Relaxed structures: P63/mmc C(0001) on P63/mmc Ru(0001)

9 cells of C(0001) on 7 of Ru(0001), with [2-1-10] along [5-4-10]; the film is strained by −3.1% and −3.1% in the plane and −0.7% along its normal. The learned potential PET-MAD placed the film on the substrate, for up to three pairs of terminations. DFT then relaxed up to 6 Å on each side of the interface, with the rest of the substrate held and the rest of the film rigid, and the same atoms of each slab alone.

The interface (C72Ru42), relaxed in r2SCAN+rVV10:
114
Lattice="-1.3496 7.0126 0 -5.3983 -4.6751 0 0 0 38.4" pbc="T T F"
Ru -5.397 -3.118 7.127
Ru -4.048 -0.78 7.127
Ru -1.349 -0.78 7.127
Ru -5.397 1.557 7.127
Ru -2.698 1.557 7.127
Ru -4.048 3.895 7.127
Ru -1.349 3.895 7.127
Ru -5.398 -1.558 9.179
Ru -2.699 -1.558 9.179
Ru -4.049 0.779 9.179
Ru -1.349 0.78 9.179
Ru -5.398 3.117 9.179
Ru -2.699 3.117 9.179
Ru -1.349 5.455 9.179
Ru -5.399 -3.118 11.33
Ru -4.049 -0.78 11.33
Ru -1.35 -0.78 11.33
Ru -5.399 1.557 11.33
Ru -2.7 1.557 11.33
Ru -4.049 3.895 11.33
Ru -1.35 3.895 11.33
Ru -5.399 -1.557 13.472
Ru -2.7 -1.557 13.472
Ru -4.05 0.78 13.473
Ru -1.35 0.78 13.472
Ru -5.399 3.118 13.473
Ru -2.7 3.118 13.472
Ru -1.35 5.456 13.473
Ru -5.397 -3.113 15.597
Ru -4.048 -0.777 15.596
Ru -1.35 -0.777 15.596
Ru -5.398 1.561 15.598
Ru -2.699 1.56 15.597
Ru -4.049 3.899 15.596
Ru -1.35 3.899 15.597
Ru -2.697 -1.556 17.637
Ru -5.399 -1.55 17.633
Ru -4.045 0.782 17.635
Ru -1.342 0.784 17.632
Ru -5.397 3.121 17.636
Ru -2.7 3.116 17.633
Ru -1.348 5.458 17.636
C -4.49 -3.2 20.975
C -4.042 -1.901 20.971
C -2.692 -1.638 20.956
C -4.94 -0.862 20.976
C -2.24 -0.34 20.976
C -0.891 -0.08 20.98
C -4.487 0.437 20.967
C -3.138 0.7 20.983
C -0.442 1.218 20.994
C -5.387 1.475 20.968
C -2.69 1.999 20.998
C -1.341 2.257 21.007
C -4.939 2.774 20.966
C -3.589 3.038 20.981
C -0.892 3.556 20.994
C -3.14 4.336 20.974
C -1.791 4.595 20.978
C -1.339 5.894 20.966
C -5.357 -2.137 24.297
C -4.007 -1.878 24.296
C -3.558 -0.579 24.295
C -2.208 -0.318 24.296
C -5.806 0.201 24.297
C -4.456 0.461 24.296
C -1.758 0.98 24.298
C -0.409 1.24 24.299
C -4.007 1.76 24.298
C -2.657 2.02 24.299
C -6.256 2.54 24.297
C -4.907 2.798 24.295
C -2.206 3.318 24.299
C -0.856 3.578 24.298
C -4.455 4.096 24.295
C -3.105 4.356 24.295
C -2.658 5.656 24.295
C -1.308 5.916 24.296
C -4.464 -3.209 27.622
C -4.014 -1.91 27.622
C -2.664 -1.651 27.622
C -4.914 -0.872 27.622
C -2.214 -0.352 27.622
C -0.865 -0.092 27.622
C -4.463 0.427 27.622
C -3.114 0.687 27.622
C -0.415 1.206 27.622
C -5.363 1.466 27.622
C -2.664 1.985 27.622
C -1.315 2.245 27.622
C -4.913 2.765 27.622
C -3.564 3.024 27.622
C -0.865 3.544 27.622
C -3.114 4.323 27.622
C -1.765 4.583 27.622
C -1.315 5.881 27.622
C -5.38 -2.186 31.146
C -4.03 -1.927 31.148
C -3.58 -0.628 31.146
C -2.231 -0.368 31.148
C -5.83 0.151 31.146
C -4.48 0.411 31.148
C -1.781 0.93 31.146
C -0.431 1.19 31.148
C -4.03 1.71 31.146
C -2.681 1.969 31.148
C -6.279 2.489 31.146
C -4.93 2.748 31.148
C -2.231 3.268 31.146
C -0.881 3.527 31.148
C -4.48 4.047 31.146
C -3.13 4.307 31.148
C -2.681 5.606 31.146
C -1.331 5.865 31.148

The strained slab of P63/mmc C(0001) alone (C72), relaxed in r2SCAN+rVV10:
72
Lattice="-1.3496 7.0126 0 -5.3983 -4.6751 0 0 0 24" pbc="T T F"
C -4.487 -3.212 7.005
C -4.038 -1.914 7.005
C -2.689 -1.653 7.005
C -4.938 -0.875 7.006
C -2.238 -0.355 7.005
C -0.889 -0.095 7.005
C -4.488 0.424 7.005
C -3.138 0.684 7.006
C -0.439 1.203 7.005
C -5.388 1.463 7.006
C -2.688 1.982 7.005
C -1.338 2.242 7.006
C -4.937 2.762 7.005
C -3.588 3.021 7.005
C -0.889 3.541 7.005
C -3.139 4.32 7.005
C -1.789 4.58 7.005
C -1.339 5.878 7.005
C -5.354 -2.138 10.369
C -4.004 -1.878 10.37
C -3.555 -0.58 10.369
C -2.205 -0.319 10.369
C -5.803 0.2 10.369
C -4.454 0.46 10.369
C -1.755 0.979 10.37
C -0.405 1.238 10.369
C -4.004 1.758 10.369
C -2.654 2.018 10.369
C -6.253 2.537 10.369
C -4.904 2.797 10.369
C -2.204 3.317 10.369
C -0.855 3.576 10.369
C -4.454 4.096 10.369
C -3.105 4.356 10.369
C -2.655 5.654 10.369
C -1.305 5.913 10.369
C -4.427 -3.179 13.736
C -3.977 -1.88 13.736
C -2.628 -1.62 13.736
C -4.877 -0.841 13.736
C -2.178 -0.322 13.736
C -0.828 -0.062 13.736
C -4.427 0.458 13.736
C -3.078 0.717 13.736
C -0.378 1.237 13.736
C -5.327 1.497 13.736
C -2.628 2.016 13.736
C -1.278 2.276 13.736
C -4.877 2.795 13.736
C -3.528 3.055 13.736
C -0.828 3.574 13.736
C -3.078 4.354 13.736
C -1.728 4.613 13.736
C -1.278 5.912 13.736
C -5.343 -2.156 17.261
C -3.994 -1.896 17.262
C -3.544 -0.597 17.261
C -2.194 -0.338 17.262
C -5.793 0.182 17.261
C -4.444 0.441 17.262
C -1.744 0.961 17.261
C -0.395 1.22 17.262
C -3.994 1.74 17.261
C -2.644 2 17.262
C -6.243 2.519 17.261
C -4.894 2.779 17.262
C -2.194 3.299 17.261
C -0.845 3.558 17.262
C -4.444 4.078 17.261
C -3.094 4.337 17.262
C -2.644 5.636 17.261
C -1.295 5.896 17.262
